Relaxed structures from a DFT study of interstitial H in amorphous In-Ga-Sn-Zn oxide (In:Ga:Sn:Zn = 2:1:1:2)

They can include metastable forms and reference structures, such as a clean host or a free molecule. Learned potentials proposed many of the starting structures, and made any amorphous part.

A periodic cell (Ga10HIn20O85Sn10Zn20, charge -1), relaxed in r2SCAN:
146
Lattice="12.1908 0 0 0 12.1908 0 0 0 12.1908" pbc="T T T"
O 8.238 7.529 0.285
O 11.974 0.456 0.379
O 5.264 0.258 0.461
O 2.036 2.574 0.542
Sn 3.729 1.546 0.609
Zn 3.309 7.205 0.57
O 8.223 2.099 0.671
O 3.322 5.302 1.047
O 5.266 7.281 0.965
O 9.862 11.166 1.038
In 0.07 2.474 1.149
Zn 5.417 5.211 1.145
O 11.145 6.131 1.11
In 12.044 8.188 1.385
O 2.049 8.232 1.62
O 8.192 4.576 1.656
In 8.51 9.68 1.661
Sn 2.418 10.263 1.812
O 2.819 0.077 1.893
O 0.381 10.217 1.92
In 8.813 6.621 2.003
Zn 5.414 11.32 2.012
O 7.342 11.458 2.006
O 10.158 8.522 2.389
O 4.371 9.738 2.361
In 11.289 11.83 2.361
O 10.69 3.454 2.455
Sn 8.591 2.838 2.587
O 1.19 4.282 2.625
O 3.767 2.521 2.704
In 5.314 7.864 2.927
O 0.286 1.385 2.997
Sn 3.151 4.759 3.015
Sn 11.668 5.246 2.957
O 7.463 8.127 3.035
O 9.585 1.127 3.149
O 5.253 4.949 3.062
O 6.887 1.737 3.191
Zn 2.147 1.245 3.314
O 0.204 7.121 3.422
Ga 7.943 0.099 3.504
O 3.459 6.852 3.575
H 9.084 10.876 3.632
O 9.923 6.128 3.693
Zn 1.908 7.989 3.701
O 5.233 11.851 3.913
O 2.255 10.014 3.965
Sn 4.963 1.587 4.083
In 11.114 2.233 4.365
Zn 6.483 4.493 4.502
In 10.64 8.109 4.464
Zn 4.261 10.248 4.522
O 11.514 11.448 4.475
O 8.438 3.498 4.559
O 11.528 4.327 4.9
O 3.065 1.134 5.007
O 2.747 4.833 4.999
O 5.293 8.346 4.964
Ga 0.811 10.504 5.043
Zn 7.295 8.054 5.183
O 7.523 5.979 5.266
O 7.849 0.036 5.35
O 5.636 2.883 5.388
In 9.535 5.146 5.518
O 0.073 8.911 5.524
O 9.216 9.301 5.586
In 9.741 11.387 5.621
In 3.978 6.69 5.676
O 9.981 1.602 6.017
O 0.385 2.03 6.008
In 1.178 4.054 6.077
In 7.71 1.946 6.176
O 2.518 8.082 6.324
O 10.565 6.989 6.409
O 4.135 10.572 6.411
O 1.309 11.323 6.614
O 5.029 5.294 6.672
Sn 2.045 1.067 6.787
Zn 4.58 3.425 7.016
In 0.578 7.54 7.093
O 2.646 2.985 7.238
O 7.331 7.863 7.217
O 6.026 0.863 7.303
In 6.982 5.684 7.32
Ga 11.205 1.544 7.437
O 0.416 5.415 7.44
O 7.174 3.41 7.544
In 9.342 8.483 7.543
O 9.176 5.015 7.596
Ga 4.839 11.789 7.613
Sn 3.391 9.305 7.743
O 10.544 11.79 7.685
O 3.32 0.484 8.196
O 4.587 7.769 8.199
Zn 10.787 5.661 8.306
O 8.38 1.302 8.375
O 11.591 8.883 8.375
O 0.582 1.04 8.461
In 0.259 11.01 8.471
O 10.842 2.921 8.635
Zn 6.292 8.886 8.555
O 8.397 10.15 8.625
O 1.937 7.041 8.885
O 4.882 10.406 8.916
Ga 9.012 11.865 8.892
Ga 6.518 1.628 8.964
O 4.894 2.8 8.971
In 8.826 3.416 8.973
O 2.007 9.836 9.061
Zn 1.313 5.264 9.257
O 6.626 5.526 9.319
Zn 3.047 2.133 9.392
O 9.504 7.331 9.351
Ga 3.662 6.932 9.571
Zn 0.056 2.635 9.965
O 1.778 3.571 9.999
O 11.702 6.027 10.036
O 6.377 0.235 10.193
Sn 11.224 8.045 10.194
Sn 5.528 4.149 10.333
O 3.888 5.317 10.342
O 6.837 8.238 10.259
O 7.237 2.893 10.351
O 0.059 11.086 10.507
In 7.951 6.489 10.634
Zn 8.335 9.571 10.55
Zn 4.613 11.731 10.591
O 9.271 12.066 10.709
Ga 2.023 9.193 10.836
O 3.096 0.777 10.938
O 9.155 4.691 10.88
O 3.481 8.068 11.021
O 10.18 9.403 11.193
O 0.536 8.265 11.49
Zn 1.392 12.136 11.528
O 11.526 3.265 11.622
Zn 10.983 5.069 11.648
Ga 10.744 11.305 11.596
Zn 2.74 4.124 11.713
O 4.59 3.156 11.901
O 6.581 5.008 11.868
Ga 7.991 3.735 12.028
O 2.549 10.525 11.982
In 7.467 0.186 12.068
Zn 6.282 8.459 12.089
O 7.276 10.16 12.091

A periodic cell (Ga10HIn20O85Sn10Zn20, charge -1), relaxed in HSE06:
146
Lattice="12.1908 0 0 0 12.1908 0 0 0 12.1908" pbc="T T T"
O 7.348 10.117 0.015
O 8.262 7.406 0.229
O 5.227 0.247 0.438
O 11.983 0.46 0.378
Sn 3.703 1.53 0.583
O 2.025 2.565 0.551
Zn 3.323 7.198 0.585
O 8.215 2.112 0.676
O 5.28 7.275 1.001
In 0.063 2.47 1.149
O 3.326 5.293 1.052
O 11.152 6.137 1.113
O 9.895 11.173 1.057
Zn 5.428 5.219 1.17
In 12.04 8.188 1.381
O 2.052 8.24 1.617
O 8.208 4.591 1.654
In 8.527 9.793 1.838
Sn 2.413 10.259 1.803
O 2.805 0.07 1.879
O 0.388 10.21 1.905
In 8.837 6.651 1.993
Zn 5.395 11.351 2.01
O 7.321 11.579 1.986
O 10.159 8.518 2.399
O 4.363 9.765 2.377
In 11.322 11.832 2.354
O 10.692 3.458 2.456
Sn 8.597 2.865 2.579
O 1.184 4.299 2.628
O 3.744 2.52 2.701
Sn 11.661 5.251 2.949
In 5.297 7.906 2.93
O 0.261 1.389 3.006
Sn 3.14 4.763 3.009
O 7.455 8.143 3.027
O 5.226 4.907 3.079
O 9.56 1.145 3.158
O 6.859 1.819 3.202
Zn 2.136 1.254 3.291
O 0.196 7.117 3.395
Ga 7.89 0.192 3.5
O 3.457 6.851 3.566
H 9 10.822 3.588
O 9.921 6.136 3.689
Zn 1.898 7.987 3.684
O 5.232 11.895 3.913
O 2.244 10.023 3.953
Sn 4.933 1.621 4.077
In 11.092 2.256 4.363
O 11.489 11.386 4.447
Zn 6.482 4.455 4.5
In 10.658 8.106 4.474
Zn 4.225 10.302 4.522
O 8.465 3.491 4.561
O 11.517 4.337 4.889
O 3.048 1.137 4.995
O 2.724 4.847 4.986
O 5.283 8.324 4.959
Ga 0.801 10.483 5.04
Zn 7.255 8.001 5.183
O 7.86 0.049 5.329
O 7.507 5.951 5.27
O 5.621 2.862 5.41
In 9.525 5.156 5.509
O 0.137 8.851 5.497
In 3.973 6.676 5.649
O 9.292 9.351 5.604
In 9.75 11.421 5.624
O 9.995 1.559 6.009
O 0.373 2.055 5.995
In 1.162 4.071 6.068
In 7.704 1.931 6.196
O 10.531 7 6.403
O 2.564 8.072 6.364
O 4.141 10.556 6.422
O 1.281 11.34 6.588
O 5.018 5.311 6.68
Sn 2.024 1.083 6.765
Zn 4.559 3.44 7.025
In 0.626 7.553 7.112
O 2.623 2.996 7.214
O 7.342 7.856 7.207
O 6.059 0.828 7.331
In 6.977 5.667 7.318
Ga 11.208 1.524 7.438
O 0.409 5.444 7.418
O 7.192 3.403 7.533
In 9.332 8.507 7.533
O 9.18 4.997 7.582
Ga 4.825 11.796 7.606
O 10.545 11.779 7.698
Sn 3.429 9.294 7.767
O 3.314 0.507 8.15
Zn 10.758 5.749 8.27
O 4.614 7.785 8.257
O 0.595 1.026 8.421
O 8.388 1.289 8.385
O 11.627 8.878 8.369
In 0.278 11.014 8.462
O 10.825 2.872 8.646
Zn 6.322 8.888 8.585
O 8.403 10.139 8.655
O 1.954 7.029 8.887
O 4.88 10.426 8.915
Ga 9.018 11.854 8.907
Ga 6.531 1.608 8.985
O 4.902 2.789 8.965
In 8.828 3.409 8.961
O 2.023 9.825 9.055
Zn 1.288 5.268 9.246
O 6.627 5.505 9.313
O 9.529 7.339 9.317
Zn 3.041 2.132 9.379
Ga 3.669 6.917 9.585
Zn 0.031 2.672 9.977
O 1.763 3.573 9.99
O 11.691 6.045 10.028
O 6.397 0.227 10.225
Sn 11.239 8.056 10.179
O 7.237 2.89 10.334
Sn 5.527 4.128 10.332
O 3.9 5.296 10.329
O 6.879 8.239 10.281
O 0.042 11.107 10.484
In 7.972 6.466 10.578
Zn 8.359 9.569 10.611
Zn 4.621 11.731 10.604
O 9.259 12.037 10.728
Ga 2.03 9.174 10.833
O 3.08 0.766 10.922
O 9.149 4.67 10.856
O 3.465 8.041 11.031
O 10.212 9.394 11.192
O 0.532 8.271 11.485
Zn 1.387 12.114 11.521
O 11.528 3.287 11.646
Zn 10.967 5.085 11.643
Ga 10.746 11.294 11.601
Zn 2.745 4.112 11.71
O 4.559 3.116 11.862
O 6.556 4.965 11.87
Ga 7.988 3.741 12.025
O 2.539 10.508 11.982
In 7.474 0.181 12.083
Zn 6.414 8.386 12.156

A periodic cell (Ga10HIn20O85Sn10Zn20, charge -1), relaxed in r2SCAN:
146
Lattice="12.1908 0 0 0 12.1908 0 0 0 12.1908" pbc="T T T"
O 6.896 10.158 0.084
O 8.405 7.577 0.337
O 11.911 0.553 0.421
O 2.095 2.538 0.531
Sn 3.801 1.519 0.602
O 8.424 2.208 0.629
Zn 3.272 7.181 0.603
O 5.555 0.527 0.72
O 5.234 7.342 0.902
O 3.312 5.291 1.028
Zn 5.372 5.248 1.074
O 9.8 11.16 1.134
In 0.159 2.547 1.24
O 11.163 6.187 1.173
In 12.05 8.252 1.443
In 8.506 9.526 1.468
O 2.09 8.287 1.612
Zn 5.793 11.027 1.623
O 8.26 4.595 1.727
Sn 2.476 10.309 1.841
O 2.861 0.122 1.884
O 0.429 10.278 1.878
In 8.84 6.6 2.088
In 11.348 11.874 2.358
O 10.756 3.468 2.496
O 10.154 8.578 2.462
O 4.471 9.857 2.511
Sn 8.758 2.832 2.591
O 1.194 4.309 2.572
O 7.387 10.814 2.737
O 3.756 2.629 2.771
In 5.329 7.692 2.908
Sn 3.161 4.7 3.013
O 5.256 5.144 3.01
Sn 11.713 5.291 3.001
O 9.713 0.994 3.148
O 0.328 1.424 3.086
O 7.12 1.727 3.096
O 7.44 7.852 3.161
Zn 2.208 1.318 3.34
Ga 8.021 0.134 3.435
O 0.212 7.179 3.425
O 3.385 6.807 3.57
Zn 1.908 7.992 3.714
O 9.992 6.151 3.772
Sn 5.031 1.365 4.012
O 2.23 9.976 3.953
O 11.499 11.315 4.423
In 11.139 2.275 4.469
In 10.659 8.165 4.513
Zn 4.25 9.938 4.548
O 8.89 3.293 4.625
Zn 6.237 4.621 4.577
O 11.655 4.37 4.941
O 3.021 1.054 5.05
O 2.767 4.777 5.028
O 5.231 8.186 4.957
Ga 0.832 10.485 5.077
O 5.735 2.869 5.203
Zn 7.234 7.875 5.18
O 7.607 5.774 5.28
O 8.031 12.178 5.28
In 9.638 5.116 5.567
O 0.123 8.883 5.577
In 3.908 6.61 5.699
O 9.382 9.47 5.653
In 9.94 11.497 5.799
In 7.757 1.965 6.04
O 10.11 1.478 6.135
O 0.428 2.067 6.137
In 1.231 4.055 6.2
H 7.129 10.812 6.207
O 3.766 10.595 6.271
O 2.486 7.993 6.381
O 5.149 5.213 6.49
O 10.573 7.002 6.482
O 6.386 10.344 6.621
O 1.135 11.372 6.654
Sn 2.12 0.993 6.835
Zn 4.627 3.325 6.84
O 5.921 0.978 6.998
O 7.466 7.728 7.144
In 0.546 7.541 7.161
Ga 5.073 11.582 7.232
O 2.732 2.941 7.284
In 7.055 5.601 7.338
Ga 11.336 1.528 7.566
O 7.191 3.323 7.57
O 9.253 4.896 7.635
O 0.438 5.434 7.551
In 9.379 8.537 7.556
Sn 3.381 9.274 7.734
O 10.6 11.812 7.884
O 4.628 7.731 8.127
O 3.527 0.432 8.153
O 8.3 1.241 8.34
Zn 6.425 9.026 8.289
Zn 10.718 5.766 8.423
O 11.598 8.914 8.45
O 0.737 1.039 8.567
In 0.292 11.015 8.588
Ga 6.407 1.683 8.66
O 8.425 10.142 8.707
O 10.839 2.777 8.825
O 4.832 10.362 8.762
O 4.914 2.898 8.927
Ga 8.999 11.868 8.924
In 8.841 3.342 9.031
O 1.995 7.142 9.038
O 2.052 9.89 9.118
Zn 3.052 2.233 9.312
O 6.729 5.485 9.34
Zn 1.296 5.386 9.379
O 9.489 7.358 9.369
Ga 3.769 6.963 9.573
Zn 4.27 11.845 9.947
O 6.112 0.368 9.966
O 1.812 3.66 10.017
Zn 0.11 2.696 10.095
O 11.699 6.142 10.101
O 6.769 8.343 10.172
Sn 11.14 8.152 10.279
Sn 5.594 4.144 10.355
O 3.997 5.376 10.392
O 7.292 2.829 10.477
O 12.134 11.16 10.598
In 7.908 6.622 10.69
Zn 8.123 9.728 10.666
O 9.072 12.094 10.772
O 3.074 0.812 10.935
O 9.187 4.793 10.883
Ga 2.059 9.18 10.867
O 3.64 8.163 11.044
O 10.025 9.506 11.23
O 0.505 8.356 11.524
In 7.268 0.833 11.642
Zn 1.348 12.157 11.599
O 11.625 3.392 11.728
Zn 2.768 4.109 11.72
Zn 10.997 5.162 11.701
Zn 5.681 8.644 11.738
Ga 10.619 11.399 11.674
O 4.65 3.162 11.903
O 6.634 5.068 11.887
O 2.538 10.546 12.002
Ga 8.105 3.889 12.102

A periodic cell (Ga10HIn20O85Sn10Zn20, charge -1), relaxed in HSE06:
146
Lattice="12.1908 0 0 0 12.1908 0 0 0 12.1908" pbc="T T T"
O 6.903 10.123 0.105
O 8.406 7.564 0.349
O 11.912 0.562 0.427
Sn 3.798 1.478 0.549
O 8.413 2.224 0.63
O 2.117 2.523 0.561
Zn 3.264 7.172 0.626
O 5.559 0.524 0.696
O 5.225 7.332 0.925
O 3.313 5.276 1.038
Zn 5.366 5.255 1.086
O 9.834 11.137 1.133
In 0.173 2.548 1.249
O 11.166 6.199 1.186
In 12.038 8.26 1.449
In 8.521 9.534 1.462
O 2.075 8.293 1.608
Zn 5.806 11.027 1.626
O 8.28 4.599 1.738
Sn 2.475 10.306 1.841
O 2.879 0.116 1.867
O 0.434 10.28 1.886
In 8.829 6.608 2.107
In 11.359 11.88 2.355
O 10.762 3.472 2.5
O 10.142 8.575 2.474
O 4.462 9.857 2.503
Sn 8.773 2.834 2.59
O 1.187 4.332 2.578
O 7.414 10.83 2.722
O 3.738 2.665 2.827
In 5.317 7.682 2.917
Sn 3.151 4.7 3.02
O 5.24 5.159 3.027
Sn 11.703 5.296 2.999
O 9.723 1 3.134
O 0.328 1.43 3.087
O 7.143 1.746 3.105
O 7.416 7.821 3.181
Zn 2.219 1.328 3.321
Ga 8.029 0.149 3.433
O 0.193 7.179 3.411
O 3.365 6.805 3.565
Zn 1.888 7.991 3.693
O 9.989 6.157 3.782
O 2.226 9.974 3.945
Sn 5.017 1.385 4.01
O 11.499 11.303 4.415
In 11.145 2.284 4.466
In 10.664 8.163 4.519
Zn 4.231 9.927 4.548
O 8.908 3.285 4.626
Zn 6.224 4.62 4.582
O 11.649 4.376 4.936
O 3.009 1.025 5.045
O 2.747 4.797 5.031
O 5.204 8.167 4.954
Ga 0.829 10.476 5.072
O 5.735 2.866 5.214
Zn 7.199 7.837 5.19
O 7.608 5.749 5.304
O 8.055 12.187 5.274
O 0.155 8.852 5.548
In 9.636 5.109 5.565
In 3.882 6.603 5.683
O 9.434 9.481 5.674
In 9.956 11.507 5.796
In 7.752 1.964 6.019
O 10.135 1.469 6.126
O 0.432 2.088 6.131
In 1.223 4.064 6.197
H 7.127 10.812 6.197
O 3.763 10.566 6.284
O 2.497 7.974 6.432
O 5.142 5.238 6.494
O 10.567 7.008 6.499
O 6.386 10.334 6.595
O 1.128 11.369 6.642
Sn 2.112 0.992 6.817
Zn 4.618 3.348 6.84
O 5.942 0.952 6.989
O 7.465 7.715 7.148
In 0.547 7.551 7.163
Ga 5.074 11.569 7.211
O 2.724 2.942 7.265
In 7.053 5.588 7.346
O 0.452 5.454 7.54
Ga 11.345 1.523 7.562
O 7.204 3.31 7.556
O 9.262 4.879 7.63
In 9.362 8.544 7.553
Sn 3.386 9.269 7.755
O 10.6 11.809 7.882
O 3.53 0.446 8.122
O 4.626 7.748 8.176
O 8.306 1.241 8.347
Zn 6.417 9.012 8.296
Zn 10.702 5.808 8.403
O 11.617 8.915 8.45
O 0.748 1.025 8.528
Ga 6.41 1.683 8.634
In 0.301 11.021 8.578
O 8.421 10.146 8.704
O 4.838 10.373 8.748
O 10.831 2.746 8.838
O 4.928 2.91 8.915
Ga 9.004 11.868 8.924
In 8.841 3.333 9.017
O 1.997 7.15 9.079
O 2.058 9.89 9.125
Zn 3.047 2.253 9.276
O 6.76 5.463 9.347
Zn 1.278 5.4 9.38
O 9.492 7.377 9.363
Ga 3.765 6.96 9.6
Zn 4.271 11.87 9.91
O 6.107 0.402 9.964
O 1.806 3.667 10.017
Zn 0.089 2.739 10.111
O 11.682 6.162 10.098
O 6.782 8.322 10.184
Sn 11.142 8.166 10.266
Sn 5.606 4.136 10.354
O 4.02 5.365 10.39
O 7.308 2.843 10.472
O 12.106 11.188 10.574
In 7.926 6.618 10.691
Zn 8.118 9.727 10.664
O 9.051 12.086 10.777
O 3.055 0.797 10.919
O 9.188 4.805 10.897
Ga 2.057 9.16 10.87
O 3.634 8.153 11.069
O 10.024 9.503 11.214
O 0.482 8.375 11.526
In 7.263 0.878 11.621
Zn 1.331 12.129 11.604
Zn 2.785 4.086 11.726
Zn 10.995 5.184 11.711
Ga 10.607 11.398 11.666
O 11.652 3.423 11.76
Zn 5.703 8.614 11.759
O 4.644 3.121 11.866
O 6.623 5.049 11.896
O 2.514 10.53 12.01
Ga 8.11 3.905 12.112

A periodic cell (Ga10In20O85Sn10Zn20), relaxed in r2SCAN:
145
Lattice="12.1908 0 0 0 12.1908 0 0 0 12.1908" pbc="T T T"
O 6.948 10.069 0.06
O 8.654 7.48 0.158
O 11.872 0.521 0.422
Sn 3.808 1.377 0.417
O 5.551 0.405 0.491
Zn 3.293 7.187 0.611
O 8.176 2.141 0.72
O 2.226 2.538 0.741
O 5.224 7.349 0.942
Zn 5.344 5.286 1.037
O 3.323 5.282 1.118
O 9.739 11.15 1.136
In 0.227 2.466 1.23
O 11.268 6.141 1.235
In 12.099 8.254 1.438
In 8.493 9.453 1.509
Zn 5.822 10.987 1.535
O 8.387 4.565 1.628
O 2.088 8.267 1.633
Sn 2.48 10.326 1.825
O 3.005 0.129 1.891
O 0.44 10.289 1.917
In 9.006 6.557 1.953
In 11.291 11.817 2.34
O 4.445 9.896 2.417
Sn 8.882 2.818 2.477
O 10.255 8.568 2.451
O 10.844 3.375 2.562
O 1.281 4.278 2.763
O 7.606 7.882 2.812
O 7.327 10.749 2.768
O 0.398 1.307 3.026
O 5.406 5.191 2.984
In 5.583 7.516 2.97
O 9.51 0.99 3.126
Sn 11.792 5.266 3.062
Zn 2.302 1.406 3.22
O 3.758 2.76 3.152
Sn 3.248 4.776 3.176
Ga 7.826 0.076 3.54
O 6.369 1.213 3.484
O 0.267 7.147 3.567
O 10.007 6.045 3.739
O 3.54 6.854 3.653
Zn 1.989 7.951 3.679
O 2.204 9.954 3.942
O 8.312 3.283 4.348
Zn 6.654 4.493 4.28
In 11.282 2.147 4.419
Zn 4.25 9.921 4.355
In 10.626 8.035 4.496
O 11.515 11.492 4.501
Sn 4.88 1.777 4.62
O 5.377 8.291 4.915
O 3.105 0.93 5.018
O 11.59 4.305 4.965
Ga 0.815 10.463 5.063
O 2.768 4.965 5.192
O 7.653 5.715 5.338
O 8.198 12.168 5.324
O 5.438 3.442 5.421
O 9.157 9.225 5.535
In 9.641 5.105 5.609
Zn 7.14 8.759 5.624
O 12.029 9.069 5.7
In 3.967 6.833 5.833
In 9.894 11.152 5.763
O 0.491 1.961 6.02
In 7.995 1.922 6.078
O 10.107 1.97 6.113
O 4.112 10.669 6.071
In 1.151 4.107 6.178
O 2.393 8.208 6.29
O 10.589 6.964 6.468
O 5.833 0.972 6.58
O 1.464 11.152 6.682
Sn 2.12 0.981 6.837
O 6.855 10.198 6.908
Zn 4.295 3.816 6.978
Ga 5.538 11.387 7.047
O 4.886 5.603 7.146
In 0.535 7.566 7.165
O 2.565 3.002 7.27
In 6.988 5.566 7.282
O 7.442 7.635 7.3
Ga 11.303 1.551 7.499
O 7.186 3.247 7.512
O 0.394 5.438 7.591
In 9.358 8.406 7.589
Sn 3.257 9.613 7.578
O 9.297 4.819 7.653
O 10.576 11.854 7.656
O 4.455 8.02 8.063
O 3.508 0.666 8.165
O 8.208 1.134 8.198
O 0.682 0.952 8.414
Ga 6.239 1.744 8.365
Zn 6.291 8.905 8.376
Zn 10.732 5.692 8.501
O 11.594 8.888 8.479
In 0.219 10.98 8.519
O 4.784 10.534 8.619
O 4.852 2.991 8.83
O 8.75 10.041 8.837
Ga 8.992 11.827 8.841
O 10.779 2.641 8.9
In 8.782 3.315 9.038
O 1.945 7.145 8.991
O 2.025 9.971 9.139
Zn 2.984 2.3 9.282
O 6.898 5.299 9.314
Zn 1.303 5.396 9.414
Ga 3.737 7.024 9.448
O 9.544 7.267 9.384
O 6.025 0.481 9.718
Zn 4.192 11.947 9.78
Zn 0.026 2.778 10.129
O 1.779 3.659 10.107
O 11.723 6.112 10.182
O 6.748 8.259 10.182
Sn 5.562 4.154 10.309
O 4.017 5.452 10.336
Sn 11.138 8.132 10.317
O 7.281 2.802 10.505
O 11.992 11.253 10.498
In 7.941 6.533 10.641
Zn 8.173 9.591 10.686
O 9.044 12.157 10.695
Ga 2.085 9.168 10.836
O 2.937 0.783 10.869
O 9.218 4.679 10.893
O 3.639 8.148 11.02
O 10.068 9.494 11.304
In 7.209 0.808 11.433
O 0.525 8.379 11.524
Zn 1.242 12.078 11.516
Ga 10.527 11.391 11.647
Zn 10.97 5.156 11.748
O 4.588 3.093 11.783
O 11.647 3.397 11.819
Zn 2.775 4.097 11.811
Zn 5.68 8.591 11.751
O 6.596 5.035 11.871
O 2.467 10.551 11.999
Ga 8.04 3.823 12.06
